Relaxed crystal structures

GaAl3O6 (R3), relaxed in HSEsol:
{"group": "R3", "cell": {"a": 4.784, "c": 13.008}, "sites": [["Ga", "3a", 0, 0, 0.355], ["Al", "3a", 0, 0, 0.1482], ["Al", "3a", 0, 0, 0.6444], ["Al", "3a", 0, 0, 0.8492], ["O", "9b", 0.3087, -0.0037, 0.245], ["O", "9b", 0.6929, -0.0139, 0.7475]]}

GaAl3O6 (Cm), relaxed in HSEsol:
{"group": "Cm", "cell": {"a": 11.82, "b": 2.915, "c": 5.639, "beta": 104.17}, "sites": [["Ga", "2a", 0.0905, 0, 0.7946], ["Al", "2a", 0.908, 0, 0.2011], ["Al", "2a", 0.3394, 0, 0.6793], ["Al", "2a", 0.6577, 0, 0.3159], ["O", "2a", 0.1631, 0, 0.1151], ["O", "2a", 0.8365, 0, 0.888], ["O", "2a", 0.4942, 0, 0.2522], ["O", "2a", 0.4981, 0, 0.7359], ["O", "2a", 0.8258, 0, 0.4306], ["O", "2a", 0.174, 0, 0.558]]}

GaAl2BO6 (Pnma), relaxed in HSE06:
{"group": "Pbnm", "cell": {"a": 4.331, "b": 9.703, "c": 8.123}, "sites": [["Al", "8d", 0.9848, 0.6263, 0.434], ["Ga", "4c", 0.9758, 0.9139, 0.25], ["B", "4c", 0.4109, 0.7153, 0.25], ["O", "4c", 0.7427, 0.7111, 0.25], ["O", "4c", 0.2585, 0.5785, 0.25], ["O", "8d", 0.2607, 0.784, 0.1042], ["O", "8d", 0.7263, 0.966, 0.0781]]}

Nd2GaAlO6 (P21/c), relaxed in HSE06:
{"group": "P2_1/n", "cell": {"a": 5.378, "b": 5.408, "c": 7.615, "beta": 89.92}, "sites": [["Ga", "2b", 0.5, 0, 0], ["Al", "2c", 0.5, 0, 0.5], ["Nd", "4e", 0.9916, 0.0347, 0.2499], ["O", "4e", 0.0716, 0.4868, 0.2452], ["O", "4e", 0.7247, 0.2852, 0.0382], ["O", "4e", 0.7149, 0.2768, 0.4611]]}

GaAl3O6 (Pc), relaxed in HSE06:
{"group": "Pn", "cell": {"a": 8.332, "b": 4.812, "c": 5.173, "beta": 122.5}, "sites": [["Ga", "2a", 0.356, -0.0005, 0.068], ["Al", "2a", 0.6476, 0.0003, 0.9443], ["Al", "2a", 0.8513, 0.5004, 0.0558], ["Al", "2a", 0.1484, 0.4995, 0.9446], ["O", "2a", 0.2441, 0.3105, 0.7407], ["O", "2a", 0.403, 0.8475, 0.7387], ["O", "2a", 0.0998, 0.8386, 0.7445], ["O", "2a", 0.7428, 0.8003, 0.7484], ["O", "2a", 0.9027, 0.3606, 0.7499], ["O", "2a", 0.5953, 0.3423, 0.744]]}

GaAl3O6 (P21/c), relaxed in HSE06:
{"group": "P2_1/a", "cell": {"a": 11.905, "b": 5.863, "c": 5.666, "beta": 104.16}, "sites": [["Ga", "4e", 0.8402, 0.8748, 0.7959], ["Al", "4e", 0.8409, 0.375, 0.7965], ["Al", "4e", 0.0911, 0.8748, 0.6826], ["Al", "4e", 0.0907, 0.3756, 0.6816], ["O", "4e", 0.9156, 0.8744, 0.1168], ["O", "4e", 0.9093, 0.3753, 0.1095], ["O", "4e", 0.2481, 0.8666, 0.2585], ["O", "4e", 0.2486, 0.3837, 0.2587], ["O", "4e", 0.5773, 0.8776, 0.4325], ["O", "4e", 0.5739, 0.3725, 0.438]]}
